Relaxed structures: P63/mmc Nb4AlC3(0001) on P4mm PbTiO3(100)

11 cells of Nb4AlC3(0001) on 6 of PbTiO3(100), with [5-4-10] along [001]; the film is strained by +4.9% and −1.6% in the plane and −1.1% along its normal. The learned potential PET-MAD placed the film on the substrate, for up to three pairs of terminations. DFT then relaxed up to 6 Å on each side of the interface, with the rest of the substrate held and the rest of the film rigid, and the same atoms of each slab alone.

The interface (11 Al, 33 C, 44 Nb, 90 O, 30 Pb and 30 Ti atoms), relaxed in r2SCAN+rVV10:
238
Lattice="0 8.2659 0 -11.686 0 0 0 0 43.2" pbc="T T F"
O -9.741 2.581 6.846
O -5.845 2.581 6.846
O -1.95 2.581 6.846
O -9.741 6.714 6.846
O -5.845 6.714 6.846
O -1.95 6.714 6.846
Pb -11.676 3.959 6.858
Pb -7.781 3.959 6.858
Pb -3.886 3.959 6.858
Pb -11.676 8.092 6.858
Pb -7.781 8.092 6.858
Pb -3.886 8.092 6.858
O -9.745 0.439 8.707
O -5.849 0.439 8.707
O -1.954 0.439 8.707
Ti -9.734 2.214 8.694
Ti -5.839 2.214 8.694
Ti -1.944 2.214 8.694
O -7.793 2.579 8.726
O -3.898 2.579 8.726
O -0.002 2.579 8.726
O -9.745 4.572 8.707
O -5.849 4.572 8.707
O -1.954 4.572 8.707
Ti -9.734 6.347 8.694
Ti -5.839 6.347 8.694
Ti -1.944 6.347 8.694
O -7.793 6.712 8.726
O -3.898 6.712 8.726
O -0.002 6.712 8.726
O -9.742 2.558 10.698
O -5.847 2.558 10.698
O -1.951 2.558 10.698
Pb -11.678 4.118 10.722
Pb -7.783 4.118 10.722
Pb -3.887 4.118 10.722
O -9.742 6.691 10.698
O -5.847 6.691 10.698
O -1.951 6.691 10.698
Pb -11.678 8.251 10.722
Pb -7.783 8.251 10.722
Pb -3.887 8.251 10.722
O -9.738 0.443 12.632
O -5.843 0.443 12.632
O -1.948 0.443 12.632
Ti -9.738 2.231 12.632
Ti -5.843 2.231 12.632
Ti -1.948 2.231 12.632
O -7.791 2.542 12.632
O -3.895 2.542 12.632
O 0 2.542 12.632
O -9.738 4.576 12.632
O -5.843 4.576 12.632
O -1.948 4.576 12.632
Ti -9.738 6.364 12.632
Ti -5.843 6.364 12.632
Ti -1.948 6.364 12.632
O -7.791 6.676 12.632
O -3.895 6.676 12.632
O 0 6.676 12.632
Pb -7.791 0.016 14.58
Pb -3.895 0.016 14.58
Pb 0 0.016 14.58
O -9.738 2.542 14.58
O -5.843 2.542 14.58
O -1.948 2.542 14.58
Pb -7.791 4.149 14.58
Pb -3.895 4.149 14.58
Pb 0 4.149 14.58
O -9.738 6.676 14.58
O -5.843 6.676 14.58
O -1.948 6.676 14.58
O -9.738 0.443 16.528
O -5.843 0.443 16.528
O -1.948 0.443 16.528
Ti -9.738 2.231 16.528
Ti -5.843 2.231 16.528
Ti -1.948 2.231 16.528
O -7.791 2.542 16.528
O -3.895 2.542 16.528
O 0 2.542 16.528
O -9.738 4.576 16.528
O -5.843 4.576 16.528
O -1.948 4.576 16.528
Ti -9.738 6.364 16.528
Ti -5.843 6.364 16.528
Ti -1.948 6.364 16.528
O -7.791 6.676 16.528
O -3.895 6.676 16.528
O 0 6.676 16.528
Pb -7.791 0.016 18.475
Pb -3.895 0.016 18.475
Pb 0 0.016 18.475
O -9.738 2.542 18.475
O -5.843 2.542 18.475
O -1.948 2.542 18.475
Pb -7.791 4.149 18.475
Pb -3.895 4.149 18.475
Pb 0 4.149 18.475
O -9.738 6.676 18.475
O -5.843 6.676 18.475
O -1.948 6.676 18.475
O -1.894 0.462 20.443
Ti -9.718 2.217 20.409
Ti -5.861 2.264 20.429
Ti -1.944 2.264 20.389
O -11.667 2.551 20.418
O -5.836 4.564 20.438
Ti -5.834 6.342 20.404
Ti -9.716 6.386 20.396
Ti -1.997 6.373 20.432
O -7.79 6.675 20.432
O -3.908 6.686 20.432
O -9.773 0.418 20.454
O -5.835 0.469 20.476
O -7.799 2.541 20.45
O -3.873 2.554 20.49
O -9.724 4.572 20.474
O -1.949 4.577 20.469
O -11.682 6.669 20.455
Pb -0.072 0.077 22.105
Pb -11.629 4.183 22.255
Pb -4.05 0.104 22.386
O -9.749 2.527 22.406
O -5.823 2.568 22.402
O -1.823 2.559 22.379
Pb -3.853 4.086 22.394
Pb -7.982 4.207 22.354
O -9.691 6.636 22.385
O -5.857 6.676 22.377
O -1.982 6.742 22.376
Pb -7.767 8.205 22.419
Ti -9.833 1.921 24.34
Ti -1.707 2.214 24.291
Ti -6.099 2.426 24.324
Ti -5.798 6.214 24.313
Ti -10.078 6.39 24.283
Ti -2.051 6.729 24.342
O -0.204 6.012 24.408
O -4.005 6.761 24.396
O -10.131 0.094 24.514
O -1.807 0.372 24.492
O -7.928 2.039 24.489
O -11.554 2.785 24.506
O -6.013 4.374 24.486
O -5.205 0.908 24.648
O -3.315 3.01 24.566
O -9.276 4.789 24.569
O -7.366 7.151 24.603
O -2.397 5.223 25.451
Nb -2.858 3.487 26.627
Nb -0.701 5.77 26.625
Nb -3.854 6.463 26.609
Nb -1.775 0.468 26.673
Nb -4.979 1.206 26.699
Nb -8.139 2.025 26.691
Nb -11.385 2.724 26.657
Nb -6.018 4.265 26.668
Nb -9.236 4.994 26.677
Nb -7.126 7.208 26.678
Nb -10.254 8.059 26.675
C -6.728 0.723 27.801
C -4.616 2.992 27.812
C -7.79 3.77 27.806
C -10.973 4.503 27.791
C -0.334 7.518 27.8
C -3.544 8.241 27.804
C -9.924 1.524 27.875
C -1.448 2.254 27.866
C -2.478 5.246 27.939
C -5.675 6.02 27.857
C -8.869 6.76 27.852
Nb -8.489 0.261 29.12
Nb -0.01 1 29.116
Nb -3.195 1.745 29.12
Nb -6.389 2.51 29.118
Nb -9.569 3.273 29.119
Nb -1.051 4.016 29.107
Nb -4.271 4.748 29.115
Nb -7.458 5.496 29.131
Nb -10.633 6.267 29.126
Nb -2.139 7.035 29.122
Nb -5.322 7.761 29.127
C -2.845 3.519 30.445
C -3.905 6.525 30.446
C -10.283 8.036 30.45
C -1.779 0.518 30.455
C -4.965 1.266 30.456
C -8.154 2.02 30.454
C -11.339 2.773 30.453
C -6.029 4.273 30.457
C -9.219 5.03 30.457
C -0.715 5.777 30.453
C -7.091 7.283 30.453
Nb -3.551 0.028 31.765
Nb -6.738 0.78 31.765
Nb -9.925 1.531 31.765
Nb -1.426 2.283 31.765
Nb -4.613 3.034 31.765
Nb -7.8 3.786 31.765
Nb -10.987 4.537 31.765
Nb -2.489 5.288 31.765
Nb -5.676 6.04 31.765
Nb -8.863 6.791 31.765
Nb -0.364 7.543 31.765
C -8.508 0.291 33.06
C -0.009 1.042 33.06
C -3.196 1.794 33.06
C -6.383 2.545 33.06
C -9.57 3.297 33.06
C -1.072 4.048 33.06
C -4.259 4.8 33.06
C -7.446 5.551 33.06
C -10.633 6.302 33.06
C -2.134 7.054 33.06
C -5.321 7.805 33.06
Nb -1.783 0.553 34.216
Nb -4.97 1.304 34.216
Nb -8.157 2.055 34.216
Nb -11.344 2.807 34.216
Nb -2.845 3.558 34.216
Nb -6.032 4.31 34.216
Nb -9.22 5.061 34.216
Nb -0.721 5.813 34.216
Nb -3.908 6.564 34.216
Nb -7.095 7.316 34.216
Nb -10.282 8.067 34.216
Al -3.545 0.08 36.405
Al -6.732 0.832 36.405
Al -9.919 1.583 36.405
Al -1.421 2.334 36.405
Al -4.608 3.086 36.405
Al -7.795 3.837 36.405
Al -10.982 4.589 36.405
Al -2.483 5.34 36.405
Al -5.67 6.092 36.405
Al -8.857 6.843 36.405
Al -0.358 7.595 36.405

The strained slab of P63/mmc Nb4AlC3(0001) alone (11 Al, 33 C and 44 Nb atoms), relaxed in r2SCAN+rVV10:
88
Lattice="0 8.2659 0 -11.686 0 0 0 0 23.04" pbc="T T F"
Nb -1.751 0.488 6.672
Nb -4.938 1.239 6.672
Nb -8.125 1.991 6.672
Nb -11.312 2.742 6.672
Nb -2.813 3.494 6.672
Nb -6 4.245 6.672
Nb -9.187 4.997 6.672
Nb -0.688 5.748 6.672
Nb -3.876 6.5 6.672
Nb -7.063 7.251 6.672
Nb -10.25 8.002 6.672
C -3.526 0.006 7.772
C -6.713 0.758 7.772
C -9.901 1.509 7.772
C -1.402 2.26 7.772
C -4.589 3.012 7.772
C -7.776 3.763 7.772
C -10.963 4.515 7.772
C -2.464 5.266 7.772
C -5.651 6.018 7.772
C -8.838 6.769 7.772
C -0.339 7.521 7.772
Nb -8.489 0.271 9.094
Nb -11.676 1.022 9.094
Nb -3.178 1.774 9.094
Nb -6.365 2.525 9.094
Nb -9.552 3.277 9.094
Nb -1.053 4.028 9.094
Nb -4.24 4.78 9.094
Nb -7.427 5.531 9.094
Nb -10.614 6.283 9.094
Nb -2.115 7.034 9.094
Nb -5.302 7.785 9.094
C -1.759 0.534 10.423
C -4.946 1.285 10.423
C -8.133 2.037 10.423
C -11.32 2.788 10.423
C -2.821 3.54 10.423
C -6.009 4.291 10.423
C -9.196 5.043 10.423
C -0.697 5.794 10.423
C -3.884 6.545 10.423
C -7.071 7.297 10.423
C -10.258 8.048 10.423
Nb -3.534 0.046 11.729
Nb -6.721 0.798 11.729
Nb -9.908 1.549 11.729
Nb -1.409 2.301 11.729
Nb -4.596 3.052 11.729
Nb -7.783 3.804 11.729
Nb -10.97 4.555 11.729
Nb -2.471 5.306 11.729
Nb -5.658 6.058 11.729
Nb -8.845 6.809 11.729
Nb -0.346 7.561 11.729
C -8.491 0.309 13.024
C -11.678 1.06 13.024
C -3.179 1.812 13.024
C -6.366 2.563 13.024
C -9.553 3.315 13.024
C -1.054 4.066 13.024
C -4.241 4.817 13.024
C -7.428 5.569 13.024
C -10.615 6.32 13.024
C -2.116 7.072 13.024
C -5.304 7.823 13.024
Nb -1.765 0.571 14.18
Nb -4.953 1.322 14.18
Nb -8.14 2.073 14.18
Nb -11.327 2.825 14.18
Nb -2.828 3.576 14.18
Nb -6.015 4.328 14.18
Nb -9.202 5.079 14.18
Nb -0.703 5.831 14.18
Nb -3.89 6.582 14.18
Nb -7.077 7.333 14.18
Nb -10.264 8.085 14.18
Al -3.528 0.098 16.369
Al -6.715 0.85 16.369
Al -9.902 1.601 16.369
Al -1.403 2.352 16.369
Al -4.59 3.104 16.369
Al -7.777 3.855 16.369
Al -10.964 4.607 16.369
Al -2.466 5.358 16.369
Al -5.653 6.11 16.369
Al -8.84 6.861 16.369
Al -0.341 7.612 16.369

The interface (11 Al, 33 C, 44 Nb, 90 O, 30 Pb and 30 Ti atoms), relaxed in r2SCAN+rVV10:
238
Lattice="0 8.2659 0 -11.686 0 0 0 0 43.2" pbc="T T F"
O -9.741 2.581 7.065
O -5.845 2.581 7.065
O -1.95 2.581 7.065
Pb -11.676 3.959 7.077
Pb -7.781 3.959 7.077
Pb -3.886 3.959 7.077
O -9.741 6.714 7.065
O -5.845 6.714 7.065
O -1.95 6.714 7.065
Pb -11.676 8.092 7.077
Pb -7.781 8.092 7.077
Pb -3.886 8.092 7.077
O -9.745 0.439 8.926
O -5.849 0.439 8.926
O -1.954 0.439 8.926
Ti -9.734 2.214 8.913
Ti -5.839 2.214 8.913
Ti -1.944 2.214 8.913
O -7.793 2.579 8.945
O -3.898 2.579 8.945
O -0.002 2.579 8.945
O -9.745 4.572 8.926
O -5.849 4.572 8.926
O -1.954 4.572 8.926
Ti -9.734 6.347 8.913
Ti -5.839 6.347 8.913
Ti -1.944 6.347 8.913
O -7.793 6.712 8.945
O -3.898 6.712 8.945
O -0.002 6.712 8.945
O -9.742 2.558 10.917
O -5.847 2.558 10.917
O -1.951 2.558 10.917
Pb -11.678 4.118 10.941
Pb -7.783 4.118 10.941
Pb -3.887 4.118 10.941
O -9.742 6.691 10.917
O -5.847 6.691 10.917
O -1.951 6.691 10.917
Pb -11.678 8.251 10.941
Pb -7.783 8.251 10.941
Pb -3.887 8.251 10.941
O -9.738 0.443 12.851
O -5.843 0.443 12.851
O -1.948 0.443 12.851
Ti -9.738 2.231 12.851
Ti -5.843 2.231 12.851
Ti -1.948 2.231 12.851
O -7.791 2.542 12.851
O -3.895 2.542 12.851
O 0 2.542 12.851
O -9.738 4.576 12.851
O -5.843 4.576 12.851
O -1.948 4.576 12.851
Ti -9.738 6.364 12.851
Ti -5.843 6.364 12.851
Ti -1.948 6.364 12.851
O -7.791 6.676 12.851
O -3.895 6.676 12.851
O 0 6.676 12.851
Pb -7.791 0.016 14.799
Pb -3.895 0.016 14.799
Pb 0 0.016 14.799
O -9.738 2.542 14.799
O -5.843 2.542 14.799
O -1.948 2.542 14.799
Pb -7.791 4.149 14.799
Pb -3.895 4.149 14.799
Pb 0 4.149 14.799
O -9.738 6.676 14.799
O -5.843 6.676 14.799
O -1.948 6.676 14.799
O -9.738 0.443 16.746
O -5.843 0.443 16.746
O -1.948 0.443 16.746
Ti -9.738 2.231 16.746
Ti -5.843 2.231 16.746
Ti -1.948 2.231 16.746
O -7.791 2.542 16.746
O -3.895 2.542 16.746
O 0 2.542 16.746
O -9.738 4.576 16.746
O -5.843 4.576 16.746
O -1.948 4.576 16.746
Ti -9.738 6.364 16.746
Ti -5.843 6.364 16.746
Ti -1.948 6.364 16.746
O -7.791 6.676 16.746
O -3.895 6.676 16.746
O 0 6.676 16.746
Pb -7.791 0.016 18.694
Pb -3.895 0.016 18.694
Pb 0 0.016 18.694
O -9.738 2.542 18.694
O -5.843 2.542 18.694
O -1.948 2.542 18.694
Pb -7.791 4.149 18.694
Pb -3.895 4.149 18.694
Pb 0 4.149 18.694
O -9.738 6.676 18.694
O -5.843 6.676 18.694
O -1.948 6.676 18.694
Ti -1.952 2.304 20.627
O -1.944 4.543 20.632
Ti -1.953 6.35 20.596
O -5.864 0.446 20.733
O -9.727 0.454 20.725
Ti -9.727 2.279 20.655
Ti -5.851 2.293 20.663
O -3.9 2.549 20.701
O -11.681 2.557 20.705
O -7.793 2.583 20.708
O -9.741 4.585 20.738
O -5.832 4.566 20.738
Ti -9.733 6.408 20.651
Ti -5.841 6.403 20.661
O -7.787 6.682 20.707
O -3.888 6.693 20.681
O -0.01 6.698 20.677
O -1.943 0.464 20.771
Pb -0.027 0.144 22.384
Pb -7.709 0.083 22.501
Pb -3.938 0.132 22.463
Pb -11.65 4.222 22.53
Pb -7.793 4.244 22.516
Pb -3.949 4.214 22.519
O -1.944 2.619 22.614
O -1.945 6.523 22.578
O -5.839 2.514 22.67
O -9.736 2.561 22.672
O -5.838 6.636 22.668
O -9.749 6.665 22.667
O -1.955 0.315 24.312
Ti -1.902 2.086 24.401
Ti -1.96 6.488 24.391
Ti -9.799 6.584 24.529
Ti -9.713 2.267 24.562
Ti -5.849 2.355 24.598
Ti -5.801 6.419 24.589
O -6.054 0.4 24.742
O -5.5 4.435 24.731
O -9.481 0.352 24.758
O -3.838 2.211 24.781
O -11.665 2.358 24.764
O -7.827 2.803 24.774
O -1.908 4.624 24.768
O -10.082 4.725 24.825
O -7.767 6.328 24.778
O -3.857 6.779 24.785
O -0.101 6.942 24.837
Al -5.11 4.241 26.516
Al -0.501 7.582 26.521
Al -9.284 0.241 26.589
Al -6.115 0.356 26.572
Al -3.575 1.886 26.577
Al -0.011 2.335 26.6
Al -7.959 3.125 26.571
Al -1.88 4.486 26.563
Al -10.27 4.74 26.615
Al -7.656 6.221 26.611
Al -3.792 7.041 26.591
Nb -9.634 1.974 28.613
Nb -6.369 2.667 28.629
Nb -5.393 5.76 28.645
Nb -2.151 6.439 28.636
Nb -4.313 0.419 28.696
Nb -1.132 1.145 28.674
Nb -3.281 3.472 28.699
Nb -0.099 4.16 28.694
Nb -8.528 4.881 28.719
Nb -10.634 7.161 28.664
Nb -7.548 7.956 28.719
C -11.041 0.676 29.834
C -7.861 1.464 29.858
C -4.656 2.194 29.888
C -1.504 2.918 29.87
C -9.992 3.678 29.889
C -6.756 4.429 29.862
C -3.625 5.224 29.857
C -0.407 5.949 29.864
C -8.913 6.675 29.892
C -5.747 7.462 29.891
C -2.538 8.184 29.863
Nb -9.289 0.198 31.143
Nb -2.89 1.693 31.149
Nb -11.4 2.434 31.14
Nb -5.027 3.958 31.146
Nb -1.833 4.7 31.15
Nb -3.951 6.957 31.142
Nb -0.767 7.698 31.143
Nb -6.073 0.949 31.152
Nb -8.202 3.181 31.151
Nb -10.326 5.448 31.152
Nb -7.147 6.206 31.16
C -4.31 0.454 32.468
C -1.123 1.206 32.468
C -9.622 1.957 32.468
C -6.435 2.709 32.468
C -3.248 3.46 32.468
C -0.061 4.212 32.468
C -8.56 4.963 32.468
C -5.372 5.714 32.468
C -2.185 6.466 32.468
C -10.684 7.217 32.468
C -7.497 7.969 32.468
Nb -11.031 0.731 33.751
Nb -7.844 1.482 33.751
Nb -4.657 2.234 33.751
Nb -1.469 2.985 33.751
Nb -9.968 3.736 33.751
Nb -6.781 4.488 33.751
Nb -3.594 5.239 33.751
Nb -0.407 5.991 33.751
Nb -8.906 6.742 33.751
Nb -5.719 7.494 33.751
Nb -2.532 8.245 33.751
C -9.261 0.236 35.105
C -6.074 0.988 35.105
C -2.887 1.739 35.105
C -11.386 2.49 35.105
C -8.199 3.242 35.105
C -5.012 3.993 35.105
C -1.825 4.745 35.105
C -10.324 5.496 35.105
C -7.137 6.248 35.105
C -3.95 6.999 35.105
C -0.762 7.75 35.105
Nb -4.301 0.5 36.199
Nb -1.113 1.252 36.199
Nb -9.612 2.003 36.199
Nb -6.425 2.755 36.199
Nb -3.238 3.506 36.199
Nb -0.051 4.258 36.199
Nb -8.55 5.009 36.199
Nb -5.363 5.761 36.199
Nb -2.176 6.512 36.199
Nb -10.675 7.263 36.199
Nb -7.488 8.015 36.199

The strained slab of P63/mmc Nb4AlC3(0001) alone (11 Al, 33 C and 44 Nb atoms), relaxed in r2SCAN+rVV10:
88
Lattice="0 8.2659 0 -11.686 0 0 0 0 23.04" pbc="T T F"
Al -9.307 0.144 6.638
Al -6.116 0.899 6.638
Al -2.933 1.65 6.639
Al -11.43 2.4 6.638
Al -8.244 3.152 6.639
Al -5.056 3.902 6.638
Al -1.871 4.654 6.638
Al -10.366 5.407 6.639
Al -7.182 6.155 6.639
Al -3.995 6.908 6.638
Al -0.804 7.66 6.639
Nb -4.344 0.43 8.848
Nb -1.157 1.182 8.847
Nb -9.656 1.933 8.847
Nb -6.469 2.685 8.847
Nb -3.282 3.436 8.848
Nb -0.095 4.188 8.847
Nb -8.594 4.939 8.848
Nb -5.407 5.691 8.847
Nb -2.22 6.442 8.847
Nb -10.719 7.193 8.848
Nb -7.531 7.945 8.846
C -11.072 0.691 10.031
C -7.885 1.443 10.03
C -4.698 2.194 10.031
C -1.51 2.946 10.031
C -10.009 3.697 10.031
C -6.822 4.448 10.031
C -3.635 5.2 10.031
C -0.448 5.951 10.031
C -8.947 6.703 10.031
C -5.76 7.454 10.031
C -2.573 8.206 10.031
Nb -9.299 0.199 11.317
Nb -6.112 0.951 11.318
Nb -2.925 1.702 11.318
Nb -11.424 2.453 11.317
Nb -8.237 3.205 11.318
Nb -5.05 3.956 11.318
Nb -1.863 4.708 11.317
Nb -10.362 5.459 11.318
Nb -7.174 6.211 11.317
Nb -3.987 6.962 11.317
Nb -0.8 7.713 11.318
C -4.339 0.462 12.639
C -1.152 1.213 12.639
C -9.65 1.965 12.639
C -6.463 2.716 12.639
C -3.276 3.468 12.639
C -0.089 4.219 12.639
C -8.588 4.97 12.639
C -5.401 5.722 12.639
C -2.214 6.473 12.639
C -10.713 7.225 12.639
C -7.526 7.976 12.639
Nb -11.059 0.738 13.922
Nb -7.872 1.49 13.922
Nb -4.685 2.241 13.922
Nb -1.498 2.993 13.922
Nb -9.997 3.744 13.922
Nb -6.81 4.495 13.922
Nb -3.623 5.247 13.922
Nb -0.436 5.998 13.922
Nb -8.934 6.75 13.922
Nb -5.747 7.501 13.922
Nb -2.56 8.253 13.922
C -9.29 0.243 15.276
C -6.103 0.995 15.276
C -2.916 1.746 15.276
C -11.415 2.498 15.276
C -8.228 3.249 15.276
C -5.04 4.001 15.276
C -1.853 4.752 15.276
C -10.352 5.504 15.276
C -7.165 6.255 15.276
C -3.978 7.006 15.276
C -0.791 7.758 15.276
Nb -4.329 0.508 16.37
Nb -1.142 1.259 16.37
Nb -9.641 2.011 16.37
Nb -6.454 2.762 16.37
Nb -3.267 3.514 16.37
Nb -0.08 4.265 16.37
Nb -8.579 5.016 16.37
Nb -5.391 5.768 16.37
Nb -2.204 6.519 16.37
Nb -10.703 7.271 16.37
Nb -7.516 8.022 16.37

The interface (11 Al, 33 C, 44 Nb, 90 O, 30 Pb and 30 Ti atoms), relaxed in r2SCAN+rVV10:
238
Lattice="0 8.2659 0 -11.686 0 0 0 0 43.2" pbc="T T F"
O -11.683 2.51 6.823
O -7.788 2.51 6.823
O -3.892 2.51 6.823
O -11.683 6.643 6.823
O -7.788 6.643 6.823
O -3.892 6.643 6.823
O -9.738 0.468 6.933
O -5.842 0.468 6.933
O -1.947 0.468 6.933
O -9.738 4.601 6.933
O -5.842 4.601 6.933
O -1.947 4.601 6.933
Ti -9.741 2.236 7.012
Ti -5.845 2.236 7.012
Ti -1.95 2.236 7.012
Ti -9.741 6.369 7.012
Ti -5.845 6.369 7.012
Ti -1.95 6.369 7.012
Pb -7.791 0.076 8.677
Pb -3.896 0.076 8.677
Pb 0 0.076 8.677
Pb -7.791 4.209 8.677
Pb -3.896 4.209 8.677
Pb 0 4.209 8.677
O -9.738 2.512 8.822
O -5.843 2.512 8.822
O -1.948 2.512 8.822
O -9.738 6.645 8.822
O -5.843 6.645 8.822
O -1.948 6.645 8.822
O -9.74 0.462 10.787
O -5.844 0.462 10.787
O -1.949 0.462 10.787
Ti -9.745 2.227 10.807
Ti -5.849 2.227 10.807
Ti -1.954 2.227 10.807
O -7.79 2.549 10.784
O -3.894 2.549 10.784
O 0.001 2.549 10.784
O -9.74 4.594 10.787
O -5.844 4.594 10.787
O -1.949 4.594 10.787
Ti -9.745 6.36 10.807
Ti -5.849 6.36 10.807
Ti -1.954 6.36 10.807
O -7.79 6.682 10.784
O -3.894 6.682 10.784
O 0.001 6.682 10.784
Pb -7.791 0.016 12.721
Pb -3.895 0.016 12.721
Pb 0 0.016 12.721
O -9.738 2.542 12.721
O -5.843 2.542 12.721
O -1.948 2.542 12.721
Pb -7.791 4.149 12.721
Pb -3.895 4.149 12.721
Pb 0 4.149 12.721
O -9.738 6.676 12.721
O -5.843 6.676 12.721
O -1.948 6.676 12.721
O -9.738 0.443 14.668
O -5.843 0.443 14.668
O -1.948 0.443 14.668
Ti -9.738 2.231 14.668
Ti -5.843 2.231 14.668
Ti -1.948 2.231 14.668
O -7.791 2.542 14.668
O -3.895 2.542 14.668
O 0 2.542 14.668
O -9.738 4.576 14.668
O -5.843 4.576 14.668
O -1.948 4.576 14.668
Ti -9.738 6.364 14.668
Ti -5.843 6.364 14.668
Ti -1.948 6.364 14.668
O -7.791 6.676 14.668
O -3.895 6.676 14.668
O 0 6.676 14.668
Pb -7.791 0.016 16.616
Pb -3.895 0.016 16.616
Pb 0 0.016 16.616
O -9.738 2.542 16.616
O -5.843 2.542 16.616
O -1.948 2.542 16.616
Pb -7.791 4.149 16.616
Pb -3.895 4.149 16.616
Pb 0 4.149 16.616
O -9.738 6.676 16.616
O -5.843 6.676 16.616
O -1.948 6.676 16.616
O -9.738 0.443 18.564
O -5.843 0.443 18.564
O -1.948 0.443 18.564
Ti -9.738 2.231 18.564
Ti -5.843 2.231 18.564
Ti -1.948 2.231 18.564
O -7.791 2.542 18.564
O -3.895 2.542 18.564
O 0 2.542 18.564
O -9.738 4.576 18.564
O -5.843 4.576 18.564
O -1.948 4.576 18.564
Ti -9.738 6.364 18.564
Ti -5.843 6.364 18.564
Ti -1.948 6.364 18.564
O -7.791 6.676 18.564
O -3.895 6.676 18.564
O 0 6.676 18.564
Pb -11.664 0.019 20.447
Pb -7.777 0.014 20.481
Pb -3.879 0.023 20.475
O -5.84 2.521 20.492
O -1.938 2.549 20.506
O -9.769 2.555 20.516
Pb -7.76 4.137 20.462
Pb -11.656 4.152 20.49
Pb -3.899 4.166 20.462
O -9.724 6.678 20.479
O -5.842 6.696 20.512
O -1.99 6.668 20.511
O -5.82 4.567 22.294
O -0.001 6.674 22.302
O -9.693 0.438 22.429
O -2.107 0.453 22.39
O -7.773 2.463 22.396
O -3.903 2.645 22.385
O -7.818 6.749 22.424
Ti -9.637 2.22 22.484
Ti -5.822 2.256 22.49
Ti -1.946 2.273 22.469
O -0.026 2.54 22.519
O -9.877 4.572 22.492
Ti -5.769 6.34 22.471
Ti -9.772 6.413 22.484
Ti -1.881 6.383 22.479
O -3.889 6.612 22.533
O -5.806 0.448 22.57
O -1.875 4.584 22.56
Pb -3.566 0.142 24.249
Pb -11.585 0.155 24.225
Pb -11.401 4.09 24.228
Pb -3.811 4.124 24.25
Pb -7.61 4.347 24.219
Pb -7.656 8.141 24.226
O -2.24 2.297 24.388
O -9.751 2.515 24.447
O -5.754 2.733 24.368
O -6.161 6.317 24.405
O -9.846 6.66 24.358
O -1.74 6.933 24.379
Nb -2.421 2.237 26.625
Nb -5.672 2.941 26.648
Nb -9.887 6.719 26.605
Nb -10.921 1.496 26.749
Nb -6.65 6.022 26.673
Nb -1.453 7.431 26.7
Nb -7.77 0.715 26.835
Nb -8.877 3.68 26.764
Nb -0.352 4.482 26.846
Nb -3.529 5.216 26.819
Nb -4.59 8.24 26.827
C -1.039 0.961 27.815
C -4.209 1.755 27.843
C -5.315 4.712 27.848
C -8.462 5.483 27.804
C -11.649 6.273 27.848
C -9.558 0.195 27.86
C -7.406 2.505 27.881
C -10.622 3.238 27.907
C -2.129 3.955 27.893
C -3.167 7 27.907
C -6.37 7.731 27.903
Nb -7.058 4.244 29.14
Nb -11.312 7.988 29.142
Nb -2.804 0.491 29.163
Nb -6.011 1.248 29.181
Nb -9.205 2.001 29.188
Nb -0.701 2.732 29.175
Nb -3.885 3.473 29.163
Nb -10.248 5.001 29.169
Nb -1.76 5.758 29.183
Nb -4.952 6.501 29.185
Nb -8.139 7.236 29.161
C -4.588 0 30.503
C -7.78 0.749 30.502
C -10.963 1.501 30.5
C -2.466 2.256 30.503
C -5.654 3.008 30.504
C -8.84 3.759 30.499
C -0.337 4.505 30.502
C -3.529 5.259 30.504
C -6.716 6.012 30.5
C -9.902 6.764 30.5
C -1.4 7.517 30.501
Nb -9.548 0.264 31.812
Nb -1.049 1.016 31.812
Nb -4.236 1.767 31.812
Nb -7.423 2.518 31.812
Nb -10.611 3.27 31.812
Nb -2.112 4.021 31.812
Nb -5.299 4.773 31.812
Nb -8.486 5.524 31.812
Nb -11.673 6.276 31.812
Nb -3.174 7.027 31.812
Nb -6.361 7.779 31.812
C -2.819 0.527 33.107
C -6.006 1.278 33.107
C -9.194 2.029 33.107
C -0.695 2.781 33.107
C -3.882 3.532 33.107
C -7.069 4.284 33.107
C -10.256 5.035 33.107
C -1.757 5.787 33.107
C -4.944 6.538 33.107
C -8.131 7.29 33.107
C -11.318 8.041 33.107
Nb -4.593 0.037 34.262
Nb -7.78 0.788 34.262
Nb -10.967 1.54 34.262
Nb -2.468 2.291 34.262
Nb -5.655 3.043 34.262
Nb -8.843 3.794 34.262
Nb -0.344 4.545 34.262
Nb -3.531 5.297 34.262
Nb -6.718 6.048 34.262
Nb -9.905 6.8 34.262
Nb -1.406 7.551 34.262
Al -9.542 0.316 36.451
Al -1.044 1.067 36.451
Al -4.231 1.819 36.451
Al -7.418 2.57 36.451
Al -10.605 3.322 36.451
Al -2.106 4.073 36.451
Al -5.293 4.824 36.451
Al -8.48 5.576 36.451
Al -11.667 6.327 36.451
Al -3.168 7.079 36.451
Al -6.355 7.83 36.451
